Relaxed structures: InAs/Al0.625Ga0.375As0.4375Sb0.5625 on InP(110)

Each layer is strained to the substrate's lattice, and an alloy is one quasirandom cell.

Bulk Al0.625Ga0.375As0.4375Sb0.5625, strained in its (110) plane (10 Al, 7 As, 6 Ga and 9 Sb atoms), relaxed in r2SCAN+rVV10:
32
Lattice="8.3226 0 0 0 11.77 0 0 0 8.4352" pbc="T T T"
Sb 2.049 4.384 1.124
Sb 6.268 4.381 1.099
Al 4.158 5.923 1.062
Sb 2.067 10.304 1.095
As 6.258 10.309 1.113
Al 8.208 0.019 1.171
Ga 8.317 6.007 1.166
Al 4.279 11.768 1.182
As 4.199 1.412 3.204
As 8.288 1.412 3.207
Al 2.079 2.722 3.178
Sb 4.186 7.411 3.201
As 8.279 7.405 3.202
Al 6.338 8.919 3.178
Al 6.247 2.839 3.274
Ga 1.979 8.8 3.267
Sb 2.063 4.391 5.219
As 6.265 4.39 5.203
Ga 4.268 5.813 5.244
Ga 8.221 5.901 5.164
As 2.061 10.318 5.205
As 6.262 10.321 5.222
Ga 0 11.697 5.184
Al 4.166 11.666 5.154
Al 6.26 3.042 7.249
Sb 4.198 7.412 7.327
Sb 8.291 7.402 7.349
Ga 2.075 8.934 7.254
Sb 4.199 1.401 7.353
Sb 8.285 1.398 7.353
Al 2.065 2.927 7.385
Al 6.253 9.058 7.374

A superlattice of the two layers (20 Al, 46 As, 12 Ga, 32 In and 18 Sb atoms), relaxed in r2SCAN:
128
Lattice="8.3226 0 0 0 11.77 0 0 0 34.545" pbc="T T T"
As 6.238 4.31 1.035
As 2.087 10.169 1.006
As 6.235 10.17 1.048
As 2.084 4.317 1.117
In 4.165 5.878 1.149
In 8.319 5.868 1.118
In 4.164 11.73 1.137
In 8.32 11.704 1.162
In 2.082 8.782 3.248
As 4.16 1.352 3.346
In 2.08 2.895 3.321
In 6.242 2.891 3.26
As 0.005 7.237 3.341
In 6.241 8.766 3.278
As 0.002 1.352 3.352
As 4.157 7.239 3.366
As 2.079 4.293 5.536
As 6.244 4.286 5.492
As 2.08 10.175 5.485
As 6.242 10.171 5.505
In 4.164 5.827 5.565
In 8.32 5.834 5.555
In 4.163 11.714 5.554
In 8.321 11.714 5.556
In 2.08 2.881 7.74
In 6.243 2.887 7.711
In 2.079 8.78 7.709
In 6.243 8.784 7.734
As 4.163 1.343 7.766
As 8.32 1.343 7.764
As 4.163 7.243 7.76
As 8.321 7.239 7.765
As 2.079 4.294 9.944
As 6.243 4.291 9.926
As 2.08 10.177 9.93
In 4.163 5.83 9.963
In 8.321 5.836 9.984
As 6.242 10.172 9.964
In 4.163 11.716 9.989
In 8.321 11.716 9.98
In 6.242 2.889 12.133
In 2.078 8.772 12.138
As 0.002 1.352 12.19
As 4.159 1.351 12.205
In 2.08 2.899 12.153
As 0.003 7.223 12.213
As 4.157 7.23 12.172
In 6.243 8.761 12.176
As 6.241 4.3 14.336
As 2.083 10.177 14.344
As 2.081 4.3 14.364
In 4.166 5.847 14.395
As 6.237 10.165 14.392
In 4.166 11.717 14.429
In 8.316 11.7 14.396
In 8.317 5.845 14.458
In 2.068 2.854 16.535
In 6.251 2.894 16.526
As 8.302 1.312 16.625
As 4.181 7.286 16.591
In 2.072 8.804 16.568
As 4.179 1.324 16.672
As 8.304 7.27 16.686
In 6.252 8.872 16.675
Al 4.157 5.994 18.64
Al 4.272 0.09 18.797
Al 8.219 0.124 18.765
Sb 2.056 4.46 18.794
Sb 6.259 4.465 18.827
Ga 8.319 6.06 18.818
Sb 2.066 10.416 18.841
As 6.265 10.427 18.839
As 4.201 1.491 20.841
As 8.287 1.498 20.832
Al 2.083 2.8 20.846
Sb 4.189 7.495 20.797
As 8.278 7.494 20.845
Al 6.336 9.016 20.871
Al 6.244 2.917 20.973
Ga 1.981 8.885 20.972
Ga 0.001 0.018 22.822
Ga 8.223 5.982 22.807
Al 4.166 11.754 22.803
Sb 2.068 4.477 22.883
As 6.263 4.476 22.889
Ga 4.27 5.908 22.86
As 2.063 10.404 22.899
As 6.261 10.411 22.905
Al 6.257 3.13 24.934
Ga 2.074 9.01 24.934
Sb 4.197 1.492 25
Sb 8.286 1.49 24.999
Sb 4.2 7.492 24.965
Sb 8.288 7.481 24.995
Al 6.252 9.139 25.042
Al 2.067 3.02 25.058
Al 4.158 6.011 27.147
Sb 2.053 4.466 27.244
Sb 6.264 4.465 27.222
Ga 8.318 6.085 27.242
Sb 2.07 10.387 27.205
As 6.259 10.397 27.204
Al 4.279 0.083 27.258
Al 8.211 0.102 27.251
As 4.2 1.493 29.278
As 8.287 1.494 29.285
Al 2.08 2.798 29.302
Sb 4.188 7.493 29.295
As 8.278 7.491 29.268
Al 6.337 9.008 29.267
Al 6.246 2.92 29.399
Ga 1.979 8.888 29.382
Ga 8.229 5.965 31.206
Al 4.162 11.752 31.223
Ga 0.003 0.029 31.271
As 6.272 4.455 31.349
Ga 4.263 5.865 31.321
As 2.06 10.405 31.332
As 6.263 10.415 31.306
Sb 2.059 4.454 31.359
Sb 4.178 1.527 33.378
Sb 8.304 1.523 33.429
Al 6.249 3.13 33.438
Sb 4.185 7.462 33.399
Sb 8.3 7.464 33.363
Ga 2.078 8.996 33.375
Al 6.245 9.069 33.4
Al 2.074 3.054 33.589
